Relaxed structures: Fm-3m Ca(111) on Fm-3m Au(111)

7 cells of Ca(111) on 13 of Au(111), with [1-32] along [3-41]; the film is strained by +0.9% and +0.9% in the plane and −0.2% along its normal. The learned potential PET-MAD placed the film on the substrate, for up to three pairs of terminations. DFT then relaxed up to 6 Å on each side of the interface, with the rest of the substrate held and the rest of the film rigid, and the same atoms of each slab alone.

The interface (Au65Ca28), relaxed in r2SCAN+rVV10:
93
Lattice="-2.9074 10.0714 0 -7.2684 -7.5535 0 0 0 35.84" pbc="T T F"
Au -7.267 -5.878 7.119
Au -5.813 -3.36 7.119
Au -7.267 -0.842 7.119
Au -4.359 -0.842 7.119
Au -1.452 -0.842 7.119
Au -8.721 1.676 7.119
Au -5.813 1.676 7.119
Au -2.906 1.676 7.119
Au -7.267 4.194 7.119
Au -4.359 4.194 7.119
Au -1.452 4.194 7.119
Au -5.813 6.711 7.119
Au -2.906 6.711 7.119
Au -5.814 -5.04 9.546
Au -7.268 -2.522 9.546
Au -4.361 -2.522 9.546
Au -8.722 -0.004 9.546
Au -5.814 -0.004 9.546
Au -2.907 -0.004 9.546
Au -7.268 2.514 9.546
Au -4.361 2.514 9.546
Au -1.454 2.514 9.546
Au -5.814 5.032 9.546
Au -2.907 5.032 9.546
Au -4.361 7.549 9.546
Au -2.907 10.067 9.546
Au -7.268 -4.196 11.918
Au -4.361 -4.196 11.918
Au -8.722 -1.679 11.918
Au -5.815 -1.679 11.918
Au -2.907 -1.679 11.918
Au -7.268 0.839 11.918
Au -4.361 0.839 11.918
Au -1.454 0.839 11.918
Au -8.722 3.357 11.918
Au -5.815 3.357 11.918
Au -2.907 3.357 11.918
Au -4.361 5.875 11.918
Au -2.907 8.393 11.918
Au -1.37 4.122 14.213
Au -4.44 4.156 14.21
Au -2.888 6.821 14.213
Au -7.234 -5.88 14.3
Au -5.798 -3.368 14.324
Au -7.238 -0.859 14.318
Au -4.334 -0.852 14.312
Au -1.427 -0.801 14.317
Au -8.707 1.682 14.31
Au -5.84 1.659 14.321
Au -2.935 1.667 14.321
Au -7.257 4.193 14.302
Au -5.809 6.729 14.322
Au -2.891 5.044 16.27
Au -5.381 -5.112 16.839
Au -4.737 -2.4 16.834
Au -2.811 -0.375 16.813
Au -5.522 0.274 16.825
Au -7.365 -7.109 16.86
Au -7.428 -3.06 16.903
Au -8.331 -0.415 16.941
Au -7.561 2.25 16.855
Au -2.033 2.425 16.932
Au -4.779 2.928 16.89
Au -5.566 5.601 16.945
Au -3.761 7.748 16.883
Ca -2.887 5.062 19.004
Ca -7.206 -5.013 19.095
Ca -2.926 -2.514 19.061
Ca -6.509 -1.189 19.093
Ca -3.579 1.24 19.071
Ca -9.462 1.333 19.11
Ca -6.547 3.761 19.104
Ca -5.546 -2.816 22.374
Ca -2.059 -0.87 22.358
Ca -8.916 -0.634 22.402
Ca -5.478 1.212 22.379
Ca -1.9 3.03 22.397
Ca -5.139 5.195 22.404
Ca -8.72 3.371 22.459
Ca -7.883 -2.634 25.595
Ca -4.353 -0.835 25.595
Ca -0.822 0.963 25.595
Ca -7.676 1.323 25.595
Ca -4.145 3.121 25.595
Ca -7.468 5.279 25.595
Ca -3.937 7.078 25.595
Ca -6.85 -4.673 28.727
Ca -3.32 -2.875 28.727
Ca -6.642 -0.717 28.727
Ca -3.112 1.082 28.727
Ca -6.435 3.24 28.727
Ca -2.904 5.038 28.727
Ca -2.697 8.995 28.727

The strained slab of Fm-3m Ca(111) alone (Ca28), relaxed in r2SCAN+rVV10:
28
Lattice="-2.9074 10.0714 0 -7.2684 -7.5535 0 0 0 23.04" pbc="T T F"
Ca -6.829 -4.665 6.802
Ca -3.299 -2.867 6.81
Ca -6.623 -0.708 6.809
Ca -3.092 1.091 6.809
Ca -6.414 3.248 6.808
Ca -2.883 5.046 6.809
Ca -2.678 9.004 6.805
Ca -5.577 -2.747 9.92
Ca -2.047 -0.95 9.922
Ca -8.899 -0.586 9.919
Ca -5.369 1.209 9.92
Ca -1.837 3.01 9.919
Ca -8.693 3.371 9.919
Ca -5.16 5.166 9.921
Ca -7.86 -2.63 13.105
Ca -4.329 -0.832 13.105
Ca -0.799 0.967 13.105
Ca -7.652 1.326 13.105
Ca -4.122 3.125 13.105
Ca -7.444 5.283 13.105
Ca -3.914 7.081 13.105
Ca -6.827 -4.67 16.238
Ca -3.296 -2.871 16.238
Ca -6.619 -0.713 16.238
Ca -3.089 1.085 16.238
Ca -6.411 3.244 16.238
Ca -2.881 5.042 16.238
Ca -2.673 8.999 16.238
